Relaxed structures from a DFT study of interstitial F at the (101)[010] symmetric tilt grain boundary in θ-CuAl2

They can include metastable forms and reference structures, such as a clean host or a free molecule. Learned potentials proposed many of the starting structures, and made any amorphous part.

A slab (Al112Cu56F), relaxed in r2SCAN with the first 28 atoms held:
169
Lattice="9.0021 -3.8423 0 6.0014 7.6847 0 0 0 38.04" pbc="T T F"
Cu 5.957 0.001 16.125
Cu 11.958 0.001 16.125
Cu 8.958 3.843 16.125
Cu 14.96 3.843 16.125
Al 8.061 -1.443 16.526
Al 5.061 2.399 16.526
Al 11.062 2.399 16.526
Al 8.061 6.241 16.526
Cu 6.03 -1.553 18.077
Al 4.078 0.04 18.078
Al 10.079 0.041 18.078
Al 1.004 0.894 18.084
Al 7.005 0.895 18.084
Cu 3.03 2.289 18.077
Cu 9.031 2.29 18.077
Al 7.079 3.883 18.078
Al 13.08 3.883 18.078
Al 4.005 4.737 18.084
Al 10.006 4.737 18.084
Cu 6.03 6.132 18.077
Al 8.042 -1.456 19.645
Al 5.041 2.386 19.645
Al 11.043 2.386 19.645
Al 8.042 6.228 19.645
Cu 5.951 -0.002 20.035
Cu 11.953 -0.001 20.035
Cu 8.952 3.841 20.035
Cu 14.954 3.84 20.035
Al 7.317 -2.094 6.498
Al 4.315 1.747 6.497
Al 10.314 1.745 6.498
Al 7.317 5.59 6.498
Cu 5.971 -0.023 6.762
Cu 11.972 -0.024 6.762
Cu 8.971 3.819 6.761
Cu 14.972 3.819 6.762
Al 3.993 -1.565 7.144
Al 9.994 -1.565 7.145
Al 6.994 2.276 7.144
Al 12.994 2.276 7.146
Al 2.011 -0.077 8.305
Al 8.012 -0.076 8.304
Al 5.012 3.765 8.304
Al 11.013 3.766 8.304
Cu 5.998 -1.617 8.653
Cu 2.998 2.225 8.653
Cu 8.999 2.225 8.654
Cu 5.998 6.067 8.653
Al 8.016 -3.142 9.006
Al 5.016 0.701 9.006
Al 11.017 0.7 9.006
Al 8.017 4.543 9.006
Al 3.956 -1.641 10.179
Al 9.957 -1.642 10.179
Al 6.957 2.201 10.179
Al 12.958 2.2 10.179
Cu 2.98 0.693 10.529
Cu 8.982 0.693 10.529
Cu 5.981 4.535 10.529
Cu 11.982 4.535 10.528
Al 6.945 -0.8 10.855
Al 3.945 3.042 10.855
Al 9.946 3.042 10.855
Al 6.946 6.883 10.855
Al 8.028 -3.155 12.044
Al 5.027 0.688 12.046
Al 11.028 0.688 12.045
Al 8.028 4.53 12.045
Cu 2.983 -0.81 12.396
Cu 8.984 -0.811 12.396
Cu 5.985 3.032 12.395
Cu 11.986 3.031 12.396
Al 2.024 1.539 12.721
Al 8.026 1.539 12.72
Al 5.026 5.381 12.72
Al 11.027 5.381 12.72
Al 6.94 -0.813 13.909
Al 3.94 3.029 13.908
Al 9.94 3.029 13.909
Al 6.941 6.872 13.909
Cu 8.982 -2.308 14.27
Cu 5.982 1.534 14.27
Cu 11.984 1.533 14.271
Cu 8.983 5.376 14.27
Al 3.949 0.021 14.592
Al 9.95 0.022 14.59
Al 6.95 3.863 14.591
Al 12.952 3.864 14.592
Al 2.082 1.533 15.72
Al 8.084 1.532 15.72
Al 5.084 5.375 15.72
Al 11.085 5.375 15.72
Al 2.079 1.534 20.45
Al 8.078 1.534 20.45
Al 11.078 5.376 20.449
Al 5.082 5.374 20.452
Al 3.944 0.029 21.575
Al 9.946 0.027 21.573
Al 6.948 3.869 21.58
Al 12.946 3.872 21.575
Cu 8.982 -2.308 21.889
Cu 5.981 1.534 21.897
Cu 11.982 1.533 21.891
Cu 8.981 5.377 21.893
Al 3.943 3.032 22.248
Al 9.941 3.032 22.245
Al 6.94 -0.812 22.252
Al 6.942 6.874 22.251
Al 2.033 1.538 23.43
Al 8.037 1.536 23.433
Al 5.034 5.376 23.435
Al 11.031 5.371 23.433
Cu 2.985 -0.814 23.778
Cu 8.985 -0.813 23.77
Cu 5.985 3.03 23.783
Cu 11.985 3.024 23.772
Al 8.031 -3.158 24.112
Al 5.03 0.688 24.123
Al 11.028 0.687 24.117
Al 8.033 4.529 24.121
Al 6.954 -0.818 25.298
Al 3.939 3.042 25.308
Al 9.942 3.028 25.309
Al 6.941 6.878 25.306
Cu 2.979 0.694 25.633
Cu 8.986 0.691 25.641
Cu 11.985 4.522 25.633
Cu 5.989 4.533 25.65
Al 3.936 -1.665 25.982
Al 9.952 -1.649 25.98
Al 6.958 2.194 25.98
Al 12.948 2.183 25.986
Al 8.044 -3.147 27.149
Al 5.029 0.687 27.137
Al 11.03 0.697 27.171
Al 8.038 4.535 27.191
Cu 6.004 -1.663 27.481
Cu 3.001 2.194 27.502
Cu 8.996 2.186 27.524
Cu 5.998 6.035 27.509
Al 8.044 -0.177 27.842
Al 2.022 -0.144 27.846
Al 11.016 3.68 27.834
Al 5.018 3.707 27.864
Al 3.963 -1.661 28.978
Al 9.978 -1.655 29.041
Al 6.932 2.156 28.959
Al 12.966 2.2 29.03
Cu 5.974 -0.144 29.331
Cu 2.97 3.723 29.374
Cu 8.961 3.698 29.424
Cu 5.985 7.567 29.363
Al 7.014 -2.406 29.708
Al 3.94 1.393 29.699
Al 6.951 5.247 29.742
Al 9.941 1.4 29.758
Al 11.068 3.759 30.761
Al 1.968 -0.062 30.892
Al 7.949 -0.074 30.925
Al 4.977 3.735 30.885
Cu 5.954 1.435 31.199
Cu 9.055 5.368 31.207
Cu 9.009 -2.367 31.278
Cu 12.024 1.461 31.265
Al 4.687 -0.597 31.52
Al 10.666 -0.599 31.543
Al 7.667 3.056 31.482
Al 13.701 3.227 31.524
F 8.327 3.726 32.882

A slab (Al112Cu56F), relaxed in r2SCAN with the first 28 atoms held:
169
Lattice="9.0021 -3.8423 0 6.0014 7.6847 0 0 0 38.04" pbc="T T F"
Cu 5.957 0.001 16.125
Cu 11.958 0.001 16.125
Cu 8.958 3.843 16.125
Cu 14.96 3.843 16.125
Al 8.061 -1.443 16.526
Al 5.061 2.399 16.526
Al 11.062 2.399 16.526
Al 8.061 6.241 16.526
Cu 6.03 -1.553 18.077
Al 4.078 0.04 18.078
Al 10.079 0.041 18.078
Al 1.004 0.894 18.084
Al 7.005 0.895 18.084
Cu 3.03 2.289 18.077
Cu 9.031 2.29 18.077
Al 7.079 3.883 18.078
Al 13.08 3.883 18.078
Al 4.005 4.737 18.084
Al 10.006 4.737 18.084
Cu 6.03 6.132 18.077
Al 8.042 -1.456 19.645
Al 5.041 2.386 19.645
Al 11.043 2.386 19.645
Al 8.042 6.228 19.645
Cu 5.951 -0.002 20.035
Cu 11.953 -0.001 20.035
Cu 8.952 3.841 20.035
Cu 14.954 3.84 20.035
F 9.786 -0.087 5.648
Al 10.226 1.559 6.439
Al 4.406 1.747 6.492
Al 7.356 5.583 6.483
Al 7.12 -2.291 6.566
Cu 9.005 -3.821 6.748
Cu 9.013 3.753 6.727
Cu 5.99 -0.076 6.786
Cu 3.216 3.886 6.821
Al 9.912 -1.464 6.991
Al 4.016 -1.616 7.133
Al 7.052 2.217 7.098
Al 12.999 2.34 7.084
Al 2.036 -0.059 8.243
Al 5.141 3.734 8.325
Al 11.029 3.739 8.315
Al 7.986 -0.144 8.378
Cu 2.975 2.228 8.568
Cu 9.015 2.187 8.634
Cu 6.018 6.082 8.62
Cu 5.979 -1.624 8.72
Al 5.015 0.697 9.009
Al 11.002 0.676 8.962
Al 8.03 4.523 8.971
Al 8.031 -3.146 9.054
Al 12.95 2.189 10.143
Al 3.937 -1.651 10.182
Al 9.962 -1.629 10.178
Al 6.963 2.202 10.174
Cu 2.977 0.71 10.489
Cu 8.985 0.696 10.546
Cu 5.994 4.551 10.523
Cu 11.979 4.521 10.556
Al 3.95 3.048 10.816
Al 6.954 6.893 10.836
Al 6.936 -0.805 10.904
Al 9.947 3.03 10.854
Al 5.012 0.71 12.041
Al 11.039 0.672 12.042
Al 8.029 4.537 12.039
Al 8.035 -3.163 12.053
Cu 2.983 -0.799 12.383
Cu 8.986 -0.808 12.41
Cu 5.986 3.041 12.396
Cu 11.985 3.015 12.397
Al 2.026 1.544 12.704
Al 8.023 1.543 12.725
Al 5.032 5.384 12.717
Al 11.021 5.379 12.725
Al 6.94 -0.812 13.913
Al 3.941 3.032 13.903
Al 9.942 3.031 13.91
Al 6.946 6.876 13.908
Cu 8.984 -2.312 14.274
Cu 5.983 1.539 14.272
Cu 11.986 1.53 14.271
Cu 8.984 5.381 14.268
Al 3.949 0.024 14.583
Al 9.951 0.021 14.597
Al 6.951 3.87 14.59
Al 12.953 3.859 14.592
Al 2.085 1.531 15.719
Al 8.086 1.532 15.721
Al 5.085 5.376 15.722
Al 11.085 5.376 15.717
Al 8.079 1.534 20.45
Al 2.078 1.534 20.451
Al 5.08 5.376 20.451
Al 11.082 5.375 20.452
Al 3.945 0.028 21.576
Al 9.947 0.029 21.576
Al 6.947 3.871 21.576
Al 12.949 3.87 21.578
Cu 8.983 -2.308 21.893
Cu 5.981 1.534 21.893
Cu 11.983 1.534 21.894
Cu 8.983 5.376 21.894
Al 6.943 -0.812 22.249
Al 3.942 3.031 22.249
Al 9.943 3.03 22.25
Al 6.943 6.874 22.249
Al 2.034 1.533 23.433
Al 8.035 1.532 23.433
Al 5.035 5.376 23.434
Al 11.037 5.374 23.434
Cu 2.987 -0.814 23.776
Cu 8.989 -0.813 23.775
Cu 5.988 3.029 23.775
Cu 11.99 3.028 23.776
Al 8.038 -3.157 24.122
Al 5.036 0.685 24.122
Al 11.038 0.685 24.122
Al 8.037 4.528 24.122
Al 6.952 -0.808 25.312
Al 3.951 3.035 25.312
Al 9.953 3.034 25.312
Al 6.952 6.877 25.313
Cu 2.99 0.691 25.639
Cu 8.991 0.69 25.639
Cu 5.99 4.533 25.639
Cu 11.992 4.533 25.639
Al 3.955 -1.652 25.986
Al 9.955 -1.653 25.986
Al 6.955 2.19 25.986
Al 12.957 2.19 25.988
Al 8.044 -3.146 27.168
Al 5.042 0.696 27.167
Al 11.044 0.696 27.168
Al 8.043 4.539 27.167
Cu 6.005 -1.655 27.508
Cu 3.004 2.187 27.508
Cu 9.006 2.187 27.507
Cu 6.005 6.03 27.508
Al 11.039 3.688 27.85
Al 2.036 -0.154 27.851
Al 8.038 -0.155 27.85
Al 5.037 3.688 27.85
Al 3.978 -1.653 29.035
Al 9.979 -1.654 29.035
Al 6.978 2.189 29.034
Al 12.979 2.189 29.035
Cu 5.993 -0.124 29.373
Cu 2.992 3.718 29.373
Cu 8.994 3.718 29.372
Cu 5.993 7.56 29.374
Al 6.976 -2.429 29.733
Al 3.975 1.413 29.732
Al 9.977 1.413 29.733
Al 6.977 5.256 29.733
Al 1.996 -0.079 30.887
Al 7.998 -0.08 30.887
Al 4.997 3.763 30.886
Al 10.998 3.762 30.888
Cu 9.02 -2.378 31.27
Cu 6.02 1.465 31.268
Cu 12.022 1.464 31.269
Cu 9.021 5.307 31.269
Al 4.676 -0.601 31.535
Al 10.677 -0.603 31.534
Al 7.679 3.239 31.533
Al 13.677 3.241 31.535

A slab (Al112Cu56F), relaxed in r2SCAN with the first 28 atoms held:
169
Lattice="9.0021 -3.8423 0 6.0014 7.6847 0 0 0 38.04" pbc="T T F"
Cu 5.957 0.001 16.125
Cu 11.958 0.001 16.125
Cu 8.958 3.843 16.125
Cu 14.96 3.843 16.125
Al 8.061 -1.443 16.526
Al 5.061 2.399 16.526
Al 11.062 2.399 16.526
Al 8.061 6.241 16.526
Cu 6.03 -1.553 18.077
Al 4.078 0.04 18.078
Al 10.079 0.041 18.078
Al 1.004 0.894 18.084
Al 7.005 0.895 18.084
Cu 3.03 2.289 18.077
Cu 9.031 2.29 18.077
Al 7.079 3.883 18.078
Al 13.08 3.883 18.078
Al 4.005 4.737 18.084
Al 10.006 4.737 18.084
Cu 6.03 6.132 18.077
Al 8.042 -1.456 19.645
Al 5.041 2.386 19.645
Al 11.043 2.386 19.645
Al 8.042 6.228 19.645
Cu 5.951 -0.002 20.035
Cu 11.953 -0.001 20.035
Cu 8.952 3.841 20.035
Cu 14.954 3.84 20.035
Al 7.314 -2.095 6.497
Al 4.314 1.748 6.497
Al 10.314 1.746 6.498
Al 7.314 5.59 6.498
Cu 5.969 -0.024 6.761
Cu 11.97 -0.023 6.761
Cu 8.969 3.819 6.761
Cu 14.971 3.819 6.761
Al 3.991 -1.566 7.143
Al 9.993 -1.566 7.143
Al 6.991 2.276 7.146
Al 12.993 2.277 7.144
Al 2.009 -0.076 8.303
Al 8.011 -0.077 8.304
Al 5.009 3.766 8.304
Al 11.011 3.766 8.303
Cu 5.996 -1.618 8.652
Cu 2.995 2.225 8.653
Cu 8.997 2.225 8.653
Cu 5.996 6.067 8.653
Al 8.014 -3.142 9.005
Al 5.013 0.7 9.005
Al 11.014 0.7 9.006
Al 8.014 4.543 9.006
Al 3.954 -1.642 10.179
Al 9.955 -1.641 10.179
Al 6.955 2.201 10.179
Al 12.956 2.201 10.179
Cu 2.978 0.693 10.527
Cu 8.979 0.693 10.529
Cu 5.979 4.535 10.529
Cu 11.981 4.535 10.528
Al 6.943 -0.801 10.854
Al 3.943 3.041 10.855
Al 9.945 3.041 10.854
Al 6.943 6.884 10.855
Al 8.025 -3.155 12.045
Al 5.025 0.688 12.045
Al 11.027 0.688 12.044
Al 8.027 4.53 12.044
Cu 2.981 -0.81 12.396
Cu 8.983 -0.811 12.396
Cu 5.983 3.032 12.396
Cu 11.983 3.032 12.396
Al 2.023 1.538 12.72
Al 8.025 1.538 12.721
Al 5.024 5.381 12.72
Al 11.025 5.381 12.72
Al 6.938 -0.814 13.908
Al 3.938 3.029 13.909
Al 9.94 3.029 13.91
Al 6.939 6.872 13.909
Cu 8.981 -2.309 14.27
Cu 5.982 1.533 14.27
Cu 11.982 1.533 14.269
Cu 8.981 5.376 14.269
Al 3.948 0.021 14.591
Al 9.95 0.021 14.591
Al 6.949 3.863 14.591
Al 12.95 3.863 14.591
Al 2.082 1.532 15.719
Al 8.084 1.533 15.72
Al 5.082 5.376 15.719
Al 11.083 5.375 15.719
Al 2.079 1.535 20.45
Al 8.081 1.536 20.448
Al 5.079 5.375 20.45
Al 11.082 5.374 20.45
Al 3.951 0.028 21.574
Al 9.947 0.032 21.577
Al 6.946 3.872 21.577
Al 12.949 3.869 21.575
Cu 8.983 -2.304 21.89
Cu 5.987 1.536 21.89
Cu 11.983 1.533 21.897
Cu 8.982 5.376 21.892
Al 3.947 3.029 22.247
Al 6.942 -0.809 22.251
Al 9.945 3.033 22.25
Al 6.944 6.878 22.25
Al 2.034 1.537 23.427
Al 8.038 1.537 23.442
Al 5.037 5.379 23.433
Al 11.036 5.377 23.433
Cu 2.99 -0.814 23.768
Cu 8.988 -0.808 23.775
Cu 5.996 3.028 23.776
Cu 11.988 3.035 23.775
Al 8.031 -3.15 24.114
Al 5.039 0.687 24.111
Al 11.032 0.694 24.127
Al 8.046 4.527 24.123
Al 6.949 -0.802 25.309
Al 3.961 3.04 25.293
Al 9.95 3.028 25.337
Al 6.951 6.883 25.303
Cu 2.991 0.691 25.623
Cu 6.003 4.542 25.633
Cu 11.988 4.533 25.642
Cu 8.984 0.7 25.654
Al 3.951 -1.649 25.985
Al 9.954 -1.647 25.981
Al 6.955 2.198 26.005
Al 12.965 2.19 25.973
Al 11.036 0.706 27.142
Al 8.047 -3.14 27.158
Al 5.037 0.691 27.157
Al 8.044 4.534 27.182
Cu 5.995 -1.647 27.506
Cu 3.007 2.203 27.475
Cu 6.007 6.039 27.503
Cu 8.994 2.176 27.575
Al 2.045 -0.142 27.832
Al 5.027 3.7 27.833
Al 8.032 -0.159 27.851
Al 11.027 3.707 27.863
Al 9.978 -1.653 29.014
Al 3.967 -1.63 29.031
Al 12.982 2.21 29.008
Al 6.925 2.224 29.07
Cu 2.949 3.749 29.339
Cu 6.019 -0.107 29.38
Cu 8.969 3.724 29.43
Cu 6.013 7.568 29.371
Al 7.018 -2.439 29.695
Al 3.989 1.399 29.659
Al 6.941 5.264 29.724
Al 10.065 1.471 29.765
Al 1.995 -0.094 30.921
Al 4.941 3.771 30.91
Al 11.037 3.8 30.882
F 9.052 0.869 31.179
Cu 9.06 -2.365 31.287
Al 7.683 -0.307 31.28
Cu 5.939 1.486 31.309
Cu 12.084 1.469 31.255
Cu 9.011 5.333 31.28
Al 2.274 2.688 31.512
Al 13.728 3.239 31.535
Al 4.715 -0.65 31.552
Al 7.519 3.381 31.581
